Relaxed surfaces of GaIn2N3 (P61)

Miller indices refer to the conventional cell with roughly a = 5.9 Å, c = 16.5 Å. A slab's termination, or an adsorbate's site, needn't be the most stable one. Unless it was free, the lattice is the bulk crystal's, which may come from another functional.

A (11-20) slab (24 Ga, 48 In and 72 N atoms), relaxed in r2SCAN:
144
Lattice="10.2833 0 0 0 16.5484 0 0 0 24.5308" pbc="T T F"
N 3.416 10.22 7.136
N 0.002 15.98 7.165
N 6.816 4.649 7.275
N 0.109 4.879 7.306
N 3.316 5.064 7.444
N 6.976 10.648 7.408
N 3.558 15.816 7.45
N 6.739 15.799 7.389
In 10.278 2.859 7.505
In 3.354 8.209 7.51
In 6.92 8.603 7.51
N 10.172 10.25 7.545
In 0.017 13.959 7.494
In 3.472 3.01 7.553
In 6.835 13.761 7.571
Ga 6.817 2.867 7.658
Ga 3.466 14.018 7.696
Ga 10.249 8.437 7.751
In 8.56 5.463 8.126
In 1.748 11.009 8.135
N 5.226 1.957 8.189
N 8.625 7.594 8.213
In 5.044 10.944 8.244
N 1.848 13.161 8.198
In 1.75 16.525 8.228
Ga 5.17 16.495 8.187
In 8.521 16.504 8.197
N 8.443 2.103 8.259
Ga 1.631 5.482 8.253
In 5.207 5.549 8.275
N 1.52 7.473 8.31
Ga 8.615 11.032 8.33
N 4.973 13.073 8.301
N 1.755 2.103 8.404
N 5.219 7.693 8.431
N 8.645 13.015 8.45
N 1.657 4.74 10.15
N 8.537 10.331 10.184
N 5.146 15.996 10.153
In 5.169 2.681 10.321
Ga 1.681 2.766 10.282
N 5.256 4.82 10.342
N 8.448 4.973 10.334
In 8.506 8.192 10.343
In 1.742 8.349 10.347
N 1.848 10.498 10.329
In 5.126 13.845 10.347
Ga 8.628 13.812 10.324
N 8.717 15.782 10.322
N 1.611 15.855 10.337
In 8.576 2.815 10.357
Ga 5.13 8.285 10.361
N 5.028 10.263 10.39
In 1.718 13.709 10.359
In 3.395 0.019 11.247
N 0.11 1.983 11.159
N 3.286 2.184 11.214
In 3.407 5.435 11.201
N 3.533 7.579 11.181
In 6.846 11.06 11.226
N 10.163 13.093 11.236
N 6.989 13.222 11.198
Ga 0.022 16.528 11.193
In 0.011 5.543 11.272
Ga 6.81 5.495 11.256
N 6.694 7.496 11.254
In 10.252 10.948 11.283
Ga 3.453 11.017 11.291
In 6.91 16.466 11.273
N 6.889 2.063 11.41
N 0.008 7.706 11.437
N 3.462 13.016 11.43
N 6.821 4.742 13.101
N 3.394 10.338 13.12
N 10.276 15.98 13.094
In 0.032 2.674 13.248
Ga 6.83 2.742 13.239
In 3.437 2.786 13.305
N 0.12 4.819 13.295
N 3.294 4.948 13.333
In 3.373 8.192 13.258
In 6.888 8.293 13.284
Ga 10.261 8.253 13.338
N 6.997 10.459 13.317
In 6.876 13.71 13.33
Ga 3.473 13.769 13.274
In 10.272 13.817 13.259
N 3.59 15.77 13.277
N 6.751 15.854 13.35
N 10.173 10.257 13.372
N 5.255 1.989 14.141
Ga 5.154 0.01 14.17
In 8.542 0.075 14.184
N 8.435 2.224 14.201
In 8.565 5.435 14.172
Ga 1.655 5.537 14.206
In 5.158 5.571 14.184
N 1.566 7.508 14.209
N 8.673 7.58 14.194
In 5.114 10.955 14.209
Ga 8.602 11.04 14.249
In 1.707 11.089 14.174
N 5.028 13.095 14.188
N 1.835 13.247 14.197
In 1.777 16.466 14.188
N 1.746 2.056 14.347
N 5.138 7.722 14.378
N 8.626 13.014 14.381
N 1.639 4.74 16.08
N 8.528 10.378 16.127
N 5.064 15.968 16.1
Ga 1.669 2.757 16.201
N 5.31 4.799 16.23
N 8.764 15.748 16.221
In 5.239 2.669 16.287
N 8.435 4.887 16.333
In 1.762 8.23 16.333
Ga 5.113 8.22 16.344
In 8.534 8.25 16.303
N 5.057 10.231 16.342
N 1.841 10.377 16.272
In 5.076 13.823 16.256
Ga 8.653 13.756 16.278
N 1.658 15.869 16.317
In 8.535 2.735 16.396
In 1.723 13.737 16.404
Ga 0.034 0.162 16.78
Ga 6.818 5.744 16.835
Ga 3.467 11.141 16.873
In 3.363 0.329 17.021
N 0.111 1.976 16.986
In 3.448 5.487 16.959
In 10.266 5.685 17.037
In 0.005 11.133 17.026
In 6.812 11.285 16.978
In 6.929 16.484 17.021
N 3.307 2.374 17.123
N 3.544 7.524 17.142
N 6.725 7.541 17.081
N 6.967 13.338 17.086
N 10.174 13.153 17.225
N 3.467 12.924 17.256
N 6.868 1.946 17.395
N 10.281 7.706 17.366

A (10-10) slab (12 Ga, 24 In and 36 N atoms), relaxed in r2SCAN with the first 24 atoms held:
72
Lattice="5.937 0 0 0 16.5484 0 0 0 23.1812" pbc="T T F"
N 4.836 7.52 10.641
N 1.035 10.355 10.625
Ga 4.901 5.523 10.728
In 0.958 8.211 10.713
In 4.966 11.085 10.723
N 5.095 13.247 10.735
In 0.971 2.811 10.772
N 0.842 4.973 10.76
Ga 1.036 13.798 10.767
In 4.979 16.485 10.782
N 4.902 2.081 10.87
N 1.101 15.795 10.854
N 3.995 4.762 12.312
Ga 2.02 0.007 12.431
N 2.127 2.004 12.418
Ga 3.952 2.765 12.411
N 1.896 13.113 12.361
In 1.991 5.569 12.49
In 3.988 8.327 12.465
In 1.933 10.969 12.471
In 3.944 13.727 12.506
N 3.83 15.871 12.483
N 1.916 7.731 12.595
N 4.043 10.489 12.582
N 4.777 13.062 7.134
N 0.98 4.69 7.251
N 0.908 15.813 7.294
N 5.107 1.961 7.365
N 4.91 7.787 7.414
N 1.091 10.575 7.393
In 5.131 5.725 7.476
In 0.943 8.524 7.484
In 4.97 11.04 7.458
In 0.777 13.758 7.462
Ga 5.239 0.132 7.59
Ga 0.759 2.883 7.578
N 1.917 2.164 8.924
In 3.929 13.8 8.944
N 4.035 15.953 8.891
In 1.987 -0.001 8.962
In 3.976 2.722 8.993
In 2.003 5.468 8.96
N 2.125 7.603 8.977
Ga 3.937 8.281 9.028
N 4.035 4.864 9.103
N 3.788 10.26 9.076
Ga 1.971 11.054 9.053
N 1.93 13.033 9.163
N 1.043 15.987 14.049
N 4.843 2.218 14.107
In 4.931 0.051 14.199
In 1.011 2.653 14.223
In 4.984 5.47 14.175
N 5.098 7.61 14.165
Ga 0.959 8.306 14.241
In 0.96 13.833 14.183
N 1.071 4.812 14.297
N 0.851 10.284 14.25
Ga 4.959 11.006 14.281
N 4.924 12.984 14.315
Ga 2.15 5.741 15.56
Ga 3.806 13.864 15.598
N 1.908 7.56 15.74
In 3.839 8.344 15.727
In 2.135 11.17 15.742
In 3.697 2.97 15.8
In 2.186 16.529 15.811
N 3.833 5.027 15.921
N 4.055 10.385 15.862
N 2.082 13.229 15.895
N 4.071 15.664 15.914
N 1.883 2.003 16.075

A (0001) slab (6 Ga, 12 In and 18 N atoms), relaxed in r2SCAN with the first 12 atoms held:
36
Lattice="5.937 0 0 -2.9685 5.1416 0 0 0 28.9371" pbc="T T F"
N 0.842 1.671 12.686
N 4.003 0.122 12.762
N -1.894 3.307 12.897
Ga 4.954 1.663 13.447
In 1.933 3.418 13.377
In 1.998 0.024 13.493
N 4.911 1.564 15.444
N 1.896 3.528 15.521
N 2.126 0.013 15.655
In 3.944 3.383 16.135
Ga 1.036 5.122 16.205
In 0.978 1.742 16.251
N 1.077 1.541 7.368
N -1.915 3.535 7.632
In -0.952 1.695 7.791
N 0.839 5.109 7.771
In 1.962 3.35 7.891
Ga 1.934 0.01 8.055
N -0.825 1.72 10.031
N 1.867 0.112 10.08
N 1.919 3.261 10.166
In 3.953 0.01 10.55
Ga 0.962 1.683 10.708
In -1.952 3.395 10.682
N 1.094 5.032 18.195
N 3.846 3.417 18.335
N 1.051 1.841 18.46
Ga 2.001 3.479 18.933
In -0.918 5.125 18.92
In 4.904 1.674 18.999
N 2.083 3.543 20.94
N 4.836 1.842 21.21
N -1.006 5.086 21.155
Ga -2.004 3.497 21.302
In 0.999 1.802 21.47
In 1.004 5.127 22.301

A (11-21) slab (24 Ga, 48 In and 72 N atoms), relaxed in r2SCAN with the first 60 atoms held:
144
Lattice="10.2833 0 0 5.1416 16.8126 0 0 0 27.2876" pbc="T T F"
In 8.56 4.502 11.288
N 10.177 9.399 11.321
N 6.989 9.614 11.31
Ga 1.663 4.562 11.352
In 5.166 4.605 11.372
N 8.67 6.619 11.63
N 11.847 6.535 11.662
In 10.259 12.93 11.823
Ga 13.762 12.883 11.827
N 5.154 6.71 11.88
In 6.865 12.804 11.865
N 10.27 15.081 12.078
N 13.861 14.841 12.221
In 5.107 9.918 12.338
In 12.001 10.043 12.298
N 6.755 14.908 12.281
Ga 8.6 9.985 12.36
N 5.019 12.041 12.641
N 12.118 12.18 12.626
In 5.176 1.435 12.763
Ga 1.683 1.506 12.767
In 8.566 1.539 12.845
N 8.613 11.932 12.818
N 1.671 3.491 13.014
N 5.264 3.532 13.217
Ga 5.161 15.43 13.247
N 8.448 3.657 13.28
In 12.042 15.35 13.295
In 8.541 15.465 13.314
N 10.39 0.595 13.537
N 3.294 0.793 13.622
N 6.878 0.628 13.786
Ga 5.122 6.92 13.827
In 8.525 6.861 13.754
In 12.025 6.976 13.777
N 8.547 8.992 14.02
In 3.418 3.977 14.21
N 5.035 8.874 14.243
N 12.131 9.09 14.232
Ga 6.805 4.038 14.274
In 10.308 4.081 14.294
N 6.706 6.011 14.584
N 3.528 6.094 14.552
In 5.117 12.406 14.744
Ga 8.62 12.359 14.748
N 10.296 6.186 14.802
In 12.007 12.28 14.787
N 5.129 14.557 15
N 8.719 14.317 15.143
In 6.859 9.519 15.22
N 11.897 14.384 15.203
In 10.249 9.393 15.26
Ga 3.458 9.461 15.282
N 6.977 11.656 15.548
N 10.161 11.517 15.563
In 10.318 0.911 15.685
Ga 6.825 0.982 15.689
N 13.754 11.408 15.74
In 3.424 1.014 15.767
N 6.812 2.967 15.936
N 1.88 3.838 7.578
In 8.441 7.914 8.145
N 8.568 9.957 8.117
In 12.048 8.219 8.159
In 3.372 5.039 8.346
In 10.695 5.024 8.429
Ga 5.152 8.135 8.36
N 12.11 10.233 8.44
N 5.011 9.959 8.469
N 3.537 7.123 8.638
N 6.632 7.063 8.714
N 10.327 7.09 8.848
In 11.971 13.377 9.108
In 5.148 13.552 9.071
N 5.136 15.611 9.167
In 10.195 10.445 9.327
In 6.884 10.523 9.257
Ga 8.597 13.573 9.27
N 11.875 15.408 9.311
Ga 3.461 10.525 9.401
N 8.689 15.39 9.377
N 6.98 12.654 9.643
N 10.118 12.546 9.682
N 13.762 12.463 9.847
In 10.293 1.96 9.974
In 3.416 2.114 9.985
Ga 6.801 2.085 10.207
N 6.812 3.905 10.225
Ga 10.302 15.909 10.238
N 10.378 4.035 10.292
In 6.888 15.885 10.326
In 13.648 15.907 10.283
N 3.338 4.196 10.364
N 5.206 1.089 10.535
N 8.438 1.228 10.646
N 1.745 1.164 10.821
In 3.392 7.397 10.889
In 6.879 7.492 10.856
Ga 10.254 7.452 10.942
N 3.398 9.518 11.108
N 10.427 2.979 16.136
N 3.309 3.098 16.201
In 6.909 14.794 16.16
Ga 10.304 14.942 16.158
In 13.674 14.982 16.195
N 5.234 0.074 16.466
N 8.447 0.275 16.534
N 1.734 0.092 16.69
In 3.41 6.34 16.746
In 6.894 6.343 16.764
Ga 10.268 6.348 16.814
Ga 1.675 3.8 16.868
N 3.382 8.472 16.972
N 6.997 8.482 17.136
In 8.604 3.512 17.198
N 10.209 8.316 17.194
In 5.133 3.648 17.282
N 11.874 5.537 17.397
N 8.688 5.575 17.405
N 5.149 5.715 17.692
Ga 13.77 11.74 17.739
In 10.272 11.816 17.727
In 6.859 11.681 17.804
Ga 8.616 9.103 17.886
N 10.281 13.956 17.922
In 5.14 8.996 18.029
In 11.975 9.171 18.024
N 13.846 13.712 18.024
N 6.793 13.799 18.126
N 8.621 10.808 18.545
N 5.03 10.981 18.525
N 12.12 11.161 18.496
Ga 1.678 0.007 18.614
In 5.119 0.46 18.738
Ga 5.134 14.454 18.748
In 8.613 0.462 18.795
In 8.579 14.53 19.003
In 12.079 14.457 18.968
N 5.175 2.564 19.137
N 8.619 2.575 19.152
N 5.205 16.208 19.264
Ga 6.893 2.724 19.543
N 8.428 16.523 19.456
N 11.995 16.392 19.591
